Crystal record: Ca3PSb (Pmmn)

Ca3PSb was modelled from Sr3AsSb (Pmmn; itself a constructed crystal) by replacing As by P, then replacing Sr by Ca.

Structure relaxed by HSE06 in the program VASP. Also run on that structure: GLLB-SC (GPAW). Relaxed separately: r2SCAN (VASP) and the machine-learned potential PET-OMAD-S.

Computing times, on virtual CPUs of a shared Intel Xeon server
Method | k-points | One run
HSE06 (VASP) | 3×2×2 | not given
r2SCAN (VASP) | 5×3×3 | not given
GLLB-SC (GPAW) | 5×3×3 | 3.5 min on 2 CPUs
TASK (VASP) | 5×3×3 | not given
DD-r2SCANH (VASP) | 3×2×2 | not given
HSE06+BSE (VASP) | 6×4×3 | not given
PET-OMAD-S | n/a | under 1 s on 1 CPU
One run is the wall time to compute the 10-atom cell from scratch, at fixed geometry with those k-points, plus any analysis of its bands, orbitals and charges, which differs between methods. One run of DD-r2SCANH (VASP) leaves out the run for its permittivity. Semilocal runs correct the energies, forces and stresses of HSE06 (VASP) for a coarse k-mesh, and a single run's time leaves them out. The time of a method with +BSE in its name includes its semilocal bands and screening, but not the run whose gap it borrows.

Spin-orbit coupling is left out of the properties listed below, though the crystal holds Sb. The formation energy's elemental references include orthorhombic P. Optical values are for the mean permittivity over polarisations, from direct transitions, broadened by 0.1 eV or more, and lack excitons, local fields and phonons. They have a k-mesh of their own (8×4×4), which can leave them a few per cent off. For HSE06 they come from its own bands, often on a coarser mesh. The onset of absorption is not the band gap. In tests on known crystals, it was typically 23% too low in PBEsol and 8% too low in r2SCAN, but 9% too high with the hybrid HSE06. In tests on transparent crystals, the index at 589 nm was typically 11% too high in PBEsol and 6% too high in r2SCAN, and 3 or 4% off with the hybrid HSE06. In tests on known crystals, the index and extinction at 193 nm were typically 0.1 off, and at times 0.6. A method whose gap is too narrow can find absorption in a crystal that is really transparent at that wavelength. The HSE06 k-mesh is coarse, which can put its gap about 0.1 eV off.

The crystal is orthorhombic (Pmmn). Its primitive cell in extended XYZ format, in Å:
10
Lattice="4.5033 0 0 0 7.1342 0 0 0 9.0402" pbc="T T T"
P 0 0 3.563
P 2.252 3.567 5.478
Ca 0 0 0.664
Ca 2.252 3.567 8.376
Ca 0 5.421 5.952
Ca 2.252 5.28 3.088
Ca 0 1.713 5.952
Ca 2.252 1.854 3.088
Sb 0 3.567 1.379
Sb 2.252 0 7.661

Band gap (eV): HSE06 gives 1.32, r2SCAN gives 1.07, GLLB-SC gives 1.86
Formation energy (eV/atom): HSE06 gives −1.184, r2SCAN gives −1.270, PET-OMAD-S gives −1.112
Volume per atom (Å³): HSE06 gives 29.04, r2SCAN gives 29.05, PET-OMAD-S gives 27.88
Onset of strong absorption (10 per μm), in eV: HSE06 gives 2.26, r2SCAN gives 1.96
Reflectance at 589 nm (%): HSE06 gives 31.9, r2SCAN gives 35.3
Refractive index at 589 nm: HSE06 gives 3.59, r2SCAN gives 3.78
Extinction coefficient at 193 nm: HSE06 gives 2.05, r2SCAN gives 1.77
Bulk modulus (GPa): PET-OMAD-S gives 43

In HSE06 the gap is direct; the valence edge is mainly Sb p and P p; the conduction edge is mainly Ca d.

At 0 K, local-orbital PBEsol in the program SIESTA finds no imaginary vibration at the zone centre.